Relaxed structures: amorphous Ge53Ti22Si19Nb6 oxide

A learned potential made each cell by melting and quenching, and DFT then relaxed it at 0 K.

A cell of the glass, with its volume free (Ge17Nb2O65Si6Ti7), relaxed in r2SCAN+rVV10:
97
Lattice="11.4691 0 0 0 11.4691 0 0 0 11.4691" pbc="T T T"
O 5.535 10.388 0.225
Nb 8.134 0.559 0.383
O 9.084 4.195 0.568
O 6.51 1.451 0.813
Ge 5.211 6.171 0.84
O 5.003 7.905 0.832
Ge 5.096 0.435 0.961
O 0.556 4.79 1.013
O 9.751 1.125 1.156
O 10.241 8.403 1.152
O 0.498 10.875 1.188
Ge 0.429 9.106 1.264
O 6.811 5.921 1.446
O 2.212 2.566 1.478
Ti 2.219 4.41 1.637
O 3.834 5.433 1.607
Ge 8.2 4.944 1.85
O 7.804 10.971 2.06
Ge 10.88 0.337 2.207
O 4.439 0.34 2.559
O 9.347 6.048 2.597
O 1.376 8.636 2.641
O 7.675 3.758 3.004
O 11.453 1.68 3.148
O 10.118 10.648 3.302
O 2.212 4.697 3.444
O 8.249 8.345 3.433
Nb 8.302 10.177 3.682
Si 8.854 6.9 3.891
O 5.123 4.176 4.023
Ge 4.775 11.021 4.094
O 1.563 11.191 4.143
Ti 2.01 9.474 4.162
O 3.828 9.555 4.182
Ge 3.676 5.103 4.303
O 6.451 10.648 4.392
Ti 6.915 4.36 4.544
O 7.599 6.07 4.527
O 4.155 6.773 4.592
Ge 0.679 1.151 4.67
O 10.114 7.173 4.874
O 1.688 2.445 5.206
O 4.179 0.6 5.363
O 8.595 10.381 5.592
O 10.786 0.661 5.684
O 7.906 3.363 5.674
O 1.33 8.873 5.712
O 0.579 5.528 5.84
O 3.215 4.548 5.996
Ti 5.172 7.149 6.091
O 6.318 8.516 6.118
Si 10.746 6.427 6.19
Ti 1.166 3.822 6.291
O 5.821 5.394 6.437
O 5.399 2.625 6.496
O 10.914 3.212 6.494
Ti 7.129 10.103 6.62
Si 4.889 1.092 6.745
Ti 9.241 3.802 6.821
O 9.501 5.561 6.763
Ge 4.681 4.137 6.932
O 6.109 0.094 7.072
Ge 0.602 8.879 7.3
Ge 11.08 0.296 7.369
O 1.357 0.46 7.434
O 11.146 7.425 7.397
O 4.076 7.438 7.468
O 10.854 10.071 7.679
O 1.821 3.29 7.926
O 3.871 1.157 8.015
O 7.797 9.689 8.257
Ge 2.233 1.639 8.355
O 8.843 3.416 8.528
O 1.866 8.953 8.501
O 10.28 1.184 8.614
O 4.385 4.041 8.627
Ge 3.192 7.924 8.91
Si 9.648 2.403 9.49
O 2.672 6.369 9.576
O 9.429 8.354 9.826
Si 8.091 9.255 9.778
Ge 3.769 5.042 9.895
O 1.725 1.489 10.033
O 4.197 8.877 9.955
O 10.843 3.203 10.288
O 6.79 8.489 10.393
O 8.527 1.772 10.456
O 10.555 6.062 10.514
O 5.229 5.641 10.629
O 8.346 10.544 10.745
O 2.897 3.957 10.978
Ge 10.571 7.737 10.976
O 0.78 8.396 11.119
Si 5.374 8.903 11.076
O 4.036 1.15 11.267
Ge 2.671 2.192 11.305
Ge 10.673 4.559 11.387

A cell of the glass, with its volume free (Ge17Nb2O65Si6Ti7), relaxed in r2SCAN+rVV10:
97
Lattice="11.3644 0 0 0 11.3644 0 0 0 11.3644" pbc="T T T"
O 9.582 3.93 0.056
O 7.645 8.313 0.272
O 3.057 8.471 0.317
O 5.412 6.918 0.548
Ge 9.476 0.055 0.848
Ge 11.126 8.674 0.853
O 7.746 11.067 0.899
O 1.409 0.901 1.206
O 5.467 2.933 1.173
Ge 4.461 8.19 1.284
Ge 7.209 9.506 1.47
O 5.46 9.614 1.521
O 10.14 9.936 1.537
Ge 9.746 4.399 1.701
O 0.138 4.659 2.002
O 9.749 1.249 2.087
O 9.421 6.127 2.139
O 0.511 7.735 2.124
O 4.141 0.991 2.653
Ge 11.115 6.246 2.691
Ti 2.37 1.204 2.758
Ti 5.406 2.312 2.814
O 2.216 2.971 2.806
O 4.055 7.735 2.909
O 8.959 3.598 3.065
O 7.895 9.063 3.055
O 2.604 5.52 3.295
O 7.023 1.653 3.41
Ge 8.757 1.892 3.39
O 4.547 3.636 3.798
Si 2.96 4.008 3.803
Si 3.138 6.922 3.921
O 11.207 6.09 4.427
O 2.043 0.597 4.472
O 1.969 7.892 4.496
Ge 7.216 8.644 4.59
O 6.635 6.976 4.7
O 5.791 9.639 4.821
O 9.428 1.161 4.878
O 3.934 6.397 5.239
O 2.329 3.745 5.268
Ge 0.707 7.182 5.47
Ge 3.04 0.486 5.886
O 4.846 0.601 5.899
Ge 5.453 6.729 5.943
O 8.222 8.733 6.039
O 10.88 8.294 6.076
Ge 4.986 10.023 6.327
O 9.374 3.411 6.374
O 3.197 10.136 6.36
O 9.049 5.908 6.499
Ge 9.35 1.686 6.551
Ge 9.386 7.618 6.741
Si 2.237 3.322 6.808
O 1.388 6.311 6.815
O 2.6 1.738 7.026
O 5.385 2.866 7.042
O 5.171 8.191 7.028
O 5.88 5.549 7.095
O 7.832 1.25 7.317
O 0.759 3.547 7.403
Si 9.013 4.575 7.43
Nb 6.007 1.157 7.634
O 10.543 1.174 7.725
O 3.189 4.326 7.696
O 5.933 10.591 7.676
Ge 4.96 4.318 7.925
O 7.703 4.294 8.322
Ti 2.065 6.418 8.478
O 9.656 7.479 8.453
O 3.883 6.638 8.694
Si 4.814 7.964 8.69
O 10.01 4.433 8.801
O 10.286 9.952 8.837
O 1.371 8.032 9.005
Ge 0.315 3.894 9.067
O 3.929 9.213 9.124
Ge 10.849 0.192 9.166
O 1.239 0.106 9.348
O 5.517 1.388 9.373
Ti 10.901 8.353 9.443
O 6.183 7.72 9.495
O 1.194 5.305 9.601
O 5.151 4.253 9.651
O 0.63 2.552 10.102
Ti 8.236 4.252 10.165
Ti 2.525 9.568 10.313
O 7.248 2.87 10.636
O 10.011 0.67 10.665
Ti 5.393 2.777 10.679
Nb 1.992 1.3 10.819
O 3.421 2.399 10.792
O 7.523 5.796 10.778
Si 6.715 7.166 10.949
O 3.169 11.113 10.875
O 10.346 7.645 11.027
O 0.709 9.521 11.005

A cell of the glass, with its volume free (Ge17Nb2O65Si6Ti7), relaxed in r2SCAN+rVV10:
97
Lattice="11.1436 0 0 0 11.1436 0 0 0 11.1436" pbc="T T T"
O 11.05 3.13 0.444
O 7.578 6.835 0.396
O 2.598 1.575 0.537
O 10.465 6.485 0.71
O 4.15 3.734 0.808
O 1.798 8.076 0.784
Si 7.095 9.588 0.761
Si 5.36 4.798 0.855
O 4.78 6.325 0.899
O 6.864 0.005 1.167
Ti 0.125 4.685 1.279
Ge 8.992 7.33 1.306
O 5.766 8.843 1.281
O 0.963 10.528 1.269
O 8.513 9.034 1.381
O 6.348 4.508 2.149
Ge 4.914 7.583 2.12
O 3.408 10.62 2.118
O 8.126 2.179 2.355
O 9.892 4.392 2.413
Nb 1.848 9.205 2.363
O 1.408 4.553 2.548
Ti 6.853 0.962 2.644
O 3.4 8.13 2.807
O 9.115 6.791 2.945
O 5.158 1.543 3.01
O 3.937 4.986 3.129
O 0.324 8.326 3.11
Ge 9.239 3.077 3.312
Nb 3.593 0.624 3.516
O 5.846 6.935 3.492
Ge 5.624 5.191 3.598
Ge 2.614 4.026 3.708
O 2.614 2.272 3.757
O 7.248 10.894 3.914
O 10.39 1.906 3.968
O 1.846 10.488 4.037
Ge 10.358 7.316 4.087
O 8.267 3.739 4.641
O 0.299 6.194 4.894
O 4.307 10.898 5.028
O 5.732 4.395 5.144
O 9.038 7.763 5.2
O 2.777 4.563 5.447
Si 10.86 1.994 5.536
Ge 7.279 10.933 5.65
O 0.526 3.382 5.677
O 0.056 9.057 5.669
Ge 1.208 10.347 5.662
O 6.787 1.492 6.009
O 0.657 0.794 6.05
Ge 7.989 2.8 6.095
O 8.918 10.571 6.104
Ge 4.372 4.56 6.285
Ti 0.597 5.066 6.321
Ge 9.557 8.961 6.319
O 6.286 9.725 6.414
O 9.529 2.056 6.47
O 2.53 9.766 6.667
Ti 4.492 10.02 6.671
O 4.581 6.161 6.931
O 10.086 5.156 7.033
O 4.659 3.225 7.35
O 7.642 3.778 7.509
O 4.476 0.281 7.719
O 1.586 5.275 7.862
O 9.548 8.391 7.954
O 4.102 8.461 8.083
Ti 5.405 1.765 8.23
Ge 9.145 4.376 8.26
O 0.547 9.904 8.254
Si 4.584 6.905 8.385
O 7.048 1.084 8.634
Ti 2.238 9.272 8.599
O 9.413 10.797 8.935
O 10.177 3.173 8.974
O 6.094 6.952 9.012
Si 10.294 9.455 8.963
O 1.606 7.716 9.168
Si 2.233 5.143 9.34
O 8.661 5.575 9.416
O 3.629 6.012 9.362
O 2.563 3.559 9.552
Ge 8.013 0.211 9.781
O 4.809 1.907 9.896
O 0.407 0.917 10.029
O 2.608 10.34 10.019
Ge 7.113 6.014 10.07
O 7.256 9.831 10.287
Ge 10.33 2.113 10.351
O 10.526 8.698 10.369
O 6.223 4.609 10.622
O 1.238 5.523 10.602
Ge 3.507 2.704 10.729
Ti 0.698 7.405 10.743
O 8.781 1.427 10.831
Ge 1.649 0.242 11.055

A cell of the glass, with its volume free (Ge17Nb2O65Si6Ti7), relaxed in r2SCAN+rVV10:
97
Lattice="10.9674 0 0 0 10.9674 0 0 0 10.9674" pbc="T T T"
O 10.187 5.709 0.134
O 1.899 1.73 0.191
O 7.175 5.749 0.314
O 5.918 8.364 0.262
O 4.55 10.547 0.293
O 4.523 2.52 0.429
O 8.298 3.236 0.508
O 4.166 5.635 0.82
O 1.665 6.147 0.833
O 3.322 8.165 0.901
Ti 9.97 9.615 0.867
Si 4.657 9.076 0.974
Ge 4.338 1.004 1.286
Si 3.061 6.646 1.431
O 10.562 2.049 1.453
Ti 4.487 4.009 1.536
Ge 0.116 6.099 1.616
Ti 1.185 1.179 1.844
O 8.487 9.129 1.778
O 0.453 10.311 1.908
Nb 9.469 3.457 2.027
Si 7.095 5.602 1.951
O 2.964 0.587 2.257
O 6.074 4.361 2.304
O 0.07 4.553 2.431
O 8.581 5.212 2.443
O 10.929 7.713 2.399
O 5.579 1.267 2.539
O 3.086 3.703 2.618
O 6.58 6.981 2.63
O 4.99 9.22 2.569
O 2.937 6.601 3.056
Ti 7.533 8.446 3.186
Ge 0.618 9.135 3.275
O 1.203 1.882 3.534
O 8.78 2.636 3.555
O 2.215 9.104 3.887
Ge 3.961 9.301 3.999
Ge 2.481 2.932 4.09
Ge 5.172 1.213 4.243
O 8.704 7.594 4.211
O 10.389 9.813 4.306
O 6.948 9.708 4.408
O 3.97 2.359 4.811
Ge 3.358 6.509 4.766
O 4.381 10.734 4.827
O 4.222 5.006 4.896
O 10.645 5.666 4.92
O 6.712 1.518 5.028
Ge 7.841 2.848 5.01
O 6.868 4.294 5.046
O 4.324 7.942 5.059
O 1.613 3.807 5.324
Ge 9.559 6.878 5.539
Si 0.888 5.128 5.88
O 2 6.348 5.871
Si 7.272 9.959 5.981
Ge 5.464 4.577 6.05
Ge 10.329 9.879 6.115
O 8.736 10.675 6.207
O 9.016 2.99 6.305
O 0.866 10.763 6.335
O 10.555 8.109 6.351
O 8.463 6.014 6.597
O 7.382 8.49 6.655
O 6.187 10.804 6.816
O 5.657 6.068 6.953
O 5.164 3.243 7.122
O 3.338 0.188 7.312
O 0.174 4.778 7.324
Ge 7.139 6.904 7.303
Si 1.789 10.863 7.677
Ti 9.688 3.205 7.961
Ge 4.907 10.816 7.983
O 10.099 9.817 8.187
O 1.181 1.186 8.477
O 1.694 9.476 8.513
O 9.033 1.708 8.619
O 9.873 6.994 8.671
O 4.91 9.216 8.715
Ge 4.846 2.902 8.827
Ti 0.281 8.37 8.908
O 5.255 1.211 9.038
O 8.738 4.452 8.958
O 7.039 7.174 9.022
O 3.131 3.296 9.055
Ti 8.976 10.914 9.095
O 1.335 6.734 9.155
Nb 10.89 5.612 9.288
O 0.254 3.497 9.446
O 7.451 10.022 9.408
Ge 1.676 2.442 9.597
Ge 6.349 8.674 9.577
O 6.003 3.927 9.657
Ge 7.561 4.343 10.322
O 10.791 8.555 10.638
O 9.608 0.026 10.785

A cell of the glass, with its volume free (Ge17Nb2O67Si7Ti7), relaxed in r2SCAN+rVV10:
100
Lattice="11.2352 0 0 0 11.2352 0 0 0 11.2352" pbc="T T T"
Ge 6.641 0.267 0.019
O 5.312 10.4 0.102
O 10.121 10.394 0.348
O 3.411 0.966 0.367
Nb 4.375 5.547 0.587
O 0.2 8.091 0.645
O 1.38 3.184 0.704
O 1.039 0.322 1.047
O 8.323 8.877 1.026
O 5.95 4.333 1.388
O 1.261 5.58 1.54
O 7.428 0.242 1.581
Ti 8.944 10.6 1.823
O 4.477 6.832 1.996
Ge 0.624 7.109 2.043
O 8.046 2.858 2.362
O 3.31 3.784 2.437
O 4.107 9.599 2.631
O 10.091 0.964 2.714
Ti 1.361 4.161 2.728
Ti 0.816 0.665 2.819
O 10.701 3.897 2.784
Ge 6.866 4.061 2.852
O 10.331 6.992 2.908
O 1.827 8.027 2.888
Ge 3.583 7.968 2.972
O 4.259 1.021 3.057
O 1.337 2.24 3.222
Ge 9.569 2.638 3.17
O 9.209 9.656 3.271
O 7.766 5.427 3.49
Ge 4.113 2.704 3.583
Si 3.646 10.845 3.599
O 2.022 10.864 3.7
O 5.708 3.355 3.971
O 1.728 5.266 4.204
Ti 9.167 6.402 4.161
O 3.847 7.372 4.601
O 9.199 2.652 4.881
Ge 8.493 9.559 4.863
O 6.92 10.35 4.893
O 4.239 10.45 5.042
O 3.268 2.494 5.117
O 8.559 7.842 5.157
O 10.176 5.43 5.283
Ge 2.72 6.242 5.308
O 9.621 10.746 5.508
Si 5.614 10.267 5.874
O 3.725 5.113 6.211
Si 8.614 3.03 6.333
O 7.415 4.133 6.353
O 1.751 7.183 6.42
Ge 2.97 3.556 6.487
O 5.674 8.805 6.533
O 1.295 3.991 6.785
Ti 10.959 4.91 6.829
O 5.428 0.22 6.964
Ge 9.115 0.238 7.005
O 8.096 1.636 6.996
O 2.154 0.062 7.223
O 9.805 3.597 7.291
O 0.236 9.178 7.299
O 5.923 6.295 7.43
Ti 3.805 0.767 7.632
Si 0.788 7.673 7.631
O 8.116 10.142 7.567
O 3.713 2.581 7.726
O 10.602 0.626 7.818
Ge 6.936 4.959 7.831
O 10.917 6.489 7.766
Ge 5.613 7.896 7.993
Ge 0.698 10.73 7.986
O 8.386 5.625 8.599
O 4.018 8.127 8.618
O 6.179 3.808 8.887
O 1.403 7.822 9.123
Si 7.924 9.614 9.078
O 6.733 8.537 9.171
O 3.96 0.103 9.273
O 9.318 8.851 9.486
O 1.778 2.426 9.612
O 0.809 10.707 9.75
O 10.759 4.375 9.852
Ge 2.903 8.036 9.947
O 7.73 10.918 10.018
Ge 9.12 5.015 10.057
Ge 0.319 2.973 10.475
O 10.54 1.568 10.699
Ti 6.3 3.644 10.691
O 5.681 5.802 10.656
Si 3.848 10.838 10.805
O 6.128 1.87 10.904
O 4.054 3.749 10.917
O 8.103 3.865 10.853
O 3.078 6.621 10.933
O 2.957 9.481 10.939
Si 0.055 0.135 11.015
Ge 2.838 2.519 11.068
O 9.298 6.401 11.1
Nb 9.658 8.227 11.229
